Relaxed crystal structures

Ti2Te3S (P-3m1), relaxed in r2SCAN+rVV10:
{"group": "P-3m1", "cell": {"a": 3.678, "c": 26.185}, "sites": [["S", "2d", "2/3", "1/3", 0.0574], ["Ti", "2c", 0, 0, 0.1018], ["Te", "2d", "1/3", "2/3", 0.1719], ["Te", "2d", "2/3", "1/3", 0.303], ["Ti", "2c", 0, 0, 0.3698], ["Te", "2d", "1/3", "2/3", 0.4364]]}

Pt2Te3S (P-3m1), relaxed in r2SCAN+rVV10:
{"group": "P-3m1", "cell": {"a": 3.94, "c": 20.782}, "sites": [["S", "2d", "2/3", "1/3", 0.0513], ["Pt", "2c", 0, 0, 0.1056], ["Te", "2d", "1/3", "2/3", 0.1692], ["Te", "2d", "2/3", "1/3", 0.2995], ["Pt", "2c", 0, 0, 0.3674], ["Te", "2d", "1/3", "2/3", 0.4353]]}

Ta2Te3S (P-3m1), relaxed in r2SCAN+rVV10:
{"group": "P-3m1", "cell": {"a": 3.592, "c": 27.501}, "sites": [["S", "2d", "2/3", "1/3", 0.0523], ["Ta", "2c", 0, 0, 0.1025], ["Te", "2d", "2/3", "1/3", 0.172], ["Te", "2d", "1/3", "2/3", 0.303], ["Ta", "2c", 0, 0, 0.3705], ["Te", "2d", "1/3", "2/3", 0.4377]]}

Pt2Te3S (P63mc), relaxed in r2SCAN+rVV10:
{"group": "P6_3mc", "cell": {"a": 3.936, "c": 42.314}, "sites": [["S", "2a", 0, 0, 0.03], ["Pt", "2b", "1/3", "2/3", 0.0569], ["Te", "2b", "2/3", "1/3", 0.0881], ["Te", "2a", 0, 0, 0.1522], ["Pt", "2b", "1/3", "2/3", 0.1856], ["Te", "2b", "2/3", "1/3", 0.219], ["Te", "2a", 0, 0, 0.2834], ["Pt", "2b", "1/3", "2/3", 0.3169], ["Te", "2b", "2/3", "1/3", 0.3502], ["Te", "2a", 0, 0, 0.4144], ["Pt", "2b", "1/3", "2/3", 0.4456], ["S", "2b", "2/3", "1/3", 0.4724]]}

Ir2Te3S (P63mc), relaxed in r2SCAN+rVV10:
{"group": "P6_3mc", "cell": {"a": 3.859, "c": 42.529}, "sites": [["S", "2a", 0, 0, 0.03], ["Ir", "2b", "1/3", "2/3", 0.0543], ["Te", "2b", "2/3", "1/3", 0.0869], ["Te", "2a", 0, 0, 0.1509], ["Ir", "2b", "1/3", "2/3", 0.1839], ["Te", "2b", "2/3", "1/3", 0.2173], ["Te", "2a", 0, 0, 0.2814], ["Ir", "2b", "1/3", "2/3", 0.3148], ["Te", "2b", "2/3", "1/3", 0.3478], ["Te", "2a", 0, 0, 0.4119], ["Ir", "2b", "1/3", "2/3", 0.4446], ["S", "2b", "2/3", "1/3", 0.4683]]}

Ir2Te3S (P63/mmc), no spin, relaxed in r2SCAN+rVV10:
{"group": "P6_3/mmc", "cell": {"a": 3.891, "c": 41.48}, "sites": [["Te", "4f", "1/3", "2/3", 0.0328], ["Ir", "4e", 0, 0, 0.0668], ["Te", "4f", "2/3", "1/3", 0.0998], ["Te", "4f", "1/3", "2/3", 0.1663], ["Ir", "4e", 0, 0, 0.1996], ["S", "4f", "2/3", "1/3", 0.2236]]}

Pd2Te3S (P63mc), relaxed in r2SCAN+rVV10:
{"group": "P6_3mc", "cell": {"a": 3.952, "c": 40.558}, "sites": [["S", "2a", 0, 0, 0.03], ["Pd", "2b", "1/3", "2/3", 0.0567], ["Te", "2b", "2/3", "1/3", 0.0897], ["Te", "2a", 0, 0, 0.1508], ["Pd", "2b", "1/3", "2/3", 0.1861], ["Te", "2b", "2/3", "1/3", 0.2214], ["Te", "2a", 0, 0, 0.2817], ["Pd", "2b", "1/3", "2/3", 0.317], ["Te", "2b", "2/3", "1/3", 0.3522], ["Te", "2a", 0, 0, 0.4138], ["Pd", "2b", "1/3", "2/3", 0.4466], ["S", "2b", "2/3", "1/3", 0.4732]]}

Pd2Te3S (P63/mmc), no spin, relaxed in r2SCAN+rVV10:
{"group": "P6_3/mmc", "cell": {"a": 3.981, "c": 39.95}, "sites": [["Te", "4f", "1/3", "2/3", 0.0303], ["Pd", "4e", 0, 0, 0.0655], ["Te", "4f", "2/3", "1/3", 0.1016], ["Te", "4f", "1/3", "2/3", 0.1602], ["Pd", "4e", 0, 0, 0.1963], ["S", "4f", "2/3", "1/3", 0.224]]}

Pd2Te3S (P-3m1), relaxed in r2SCAN+rVV10:
{"group": "P-3m1", "cell": {"a": 3.953, "c": 20.047}, "sites": [["S", "2d", "2/3", "1/3", 0.052], ["Pd", "2c", 0, 0, 0.106], ["Te", "2d", "1/3", "2/3", 0.1726], ["Te", "2d", "2/3", "1/3", 0.2965], ["Pd", "2c", 0, 0, 0.3677], ["Te", "2d", "1/3", "2/3", 0.4391]]}

Pd2Te3S (P63/mmc), relaxed in r2SCAN+rVV10:
{"group": "P6_3/mmc", "cell": {"a": 3.981, "c": 39.95}, "sites": [["Te", "4f", "1/3", "2/3", 0.0303], ["Pd", "4e", 0, 0, 0.0655], ["Te", "4f", "2/3", "1/3", 0.1016], ["Te", "4f", "1/3", "2/3", 0.1602], ["Pd", "4e", 0, 0, 0.1963], ["S", "4f", "2/3", "1/3", 0.224]]}

Pd2Te3S (P21), relaxed in r2SCAN+rVV10:
{"group": "P2_1", "cell": {"a": 6.001, "b": 6.19, "c": 8.078, "beta": 91.3}, "sites": [["Pd", "2a", 0.0042, 0, 0.7621], ["Pd", "2a", 0.5121, 0.5177, 0.7748], ["S", "2a", 0.1129, 0.1405, 0.1693], ["Te", "2a", 0.8855, 0.8868, 0.3289], ["Te", "2a", 0.608, 0.389, 0.352], ["Te", "2a", 0.3707, 0.6345, 0.1225]]}

Pd2Te3Se (P63mc), relaxed in r2SCAN:
{"group": "P6_3mc", "cell": {"a": 4.002, "c": 41.737}, "sites": [["Se", "2a", 0, 0, 0.03], ["Pd", "2b", "1/3", "2/3", 0.0592], ["Te", "2b", "2/3", "1/3", 0.0913], ["Te", "2a", 0, 0, 0.1523], ["Pd", "2b", "1/3", "2/3", 0.186], ["Te", "2b", "2/3", "1/3", 0.2198], ["Te", "2a", 0, 0, 0.2799], ["Pd", "2b", "1/3", "2/3", 0.3137], ["Te", "2b", "2/3", "1/3", 0.3473], ["Te", "2a", 0, 0, 0.409], ["Pd", "2b", "1/3", "2/3", 0.4408], ["Se", "2b", "2/3", "1/3", 0.47]]}

Pd2Te3Se (P-3m1), relaxed in r2SCAN:
{"group": "P-3m1", "cell": {"a": 4.008, "c": 20.567}, "sites": [["Se", "2d", "2/3", "1/3", 0.0549], ["Pd", "2c", 0, 0, 0.114], ["Te", "2d", "1/3", "2/3", 0.179], ["Te", "2d", "2/3", "1/3", 0.3027], ["Pd", "2c", 0, 0, 0.3708], ["Te", "2d", "1/3", "2/3", 0.439]]}

Ni2Te3Se (P63mc), relaxed in r2SCAN+rVV10:
{"group": "P6_3mc", "cell": {"a": 3.775, "c": 42.111}, "sites": [["Se", "2a", 0, 0, 0.03], ["Ni", "2b", "1/3", "2/3", 0.0573], ["Te", "2b", "2/3", "1/3", 0.0882], ["Te", "2a", 0, 0, 0.1536], ["Ni", "2b", "1/3", "2/3", 0.1852], ["Te", "2b", "2/3", "1/3", 0.217], ["Te", "2a", 0, 0, 0.2812], ["Ni", "2b", "1/3", "2/3", 0.313], ["Te", "2b", "2/3", "1/3", 0.3447], ["Te", "2a", 0, 0, 0.4109], ["Ni", "2b", "1/3", "2/3", 0.4416], ["Se", "2b", "2/3", "1/3", 0.4688]]}

Ti2Te3S (Pm), relaxed in r2SCAN+rVV10:
{"group": "Pm", "cell": {"a": 6.604, "b": 3.674, "c": 6.378, "beta": 90.86}, "sites": [["Ti", "1a", 0, 0, 0.985], ["Ti", "1b", 0.0083, 0.5, 0.5121], ["Te", "1a", 0.2844, 0, 0.6706], ["Te", "1a", 0.7523, 0, 0.328], ["Te", "1b", 0.2679, 0.5, 0.1704], ["S", "1b", 0.8155, 0.5, 0.8295]]}

Ti2Te3S (C2/m), relaxed in r2SCAN+rVV10:
{"group": "C2/m", "cell": {"a": 14.59, "b": 3.672, "c": 14.722, "beta": 128.28}, "sites": [["Ti", "4i", 0.1201, 0, 0.368], ["Ti", "4i", 0.3846, 0, 0.1317], ["Te", "4i", 0.114, 0, 0.7287], ["Te", "4i", 0.1418, 0, 0.0225], ["Te", "4i", 0.3546, 0, 0.4746], ["S", "4i", 0.4071, 0, 0.7537]]}
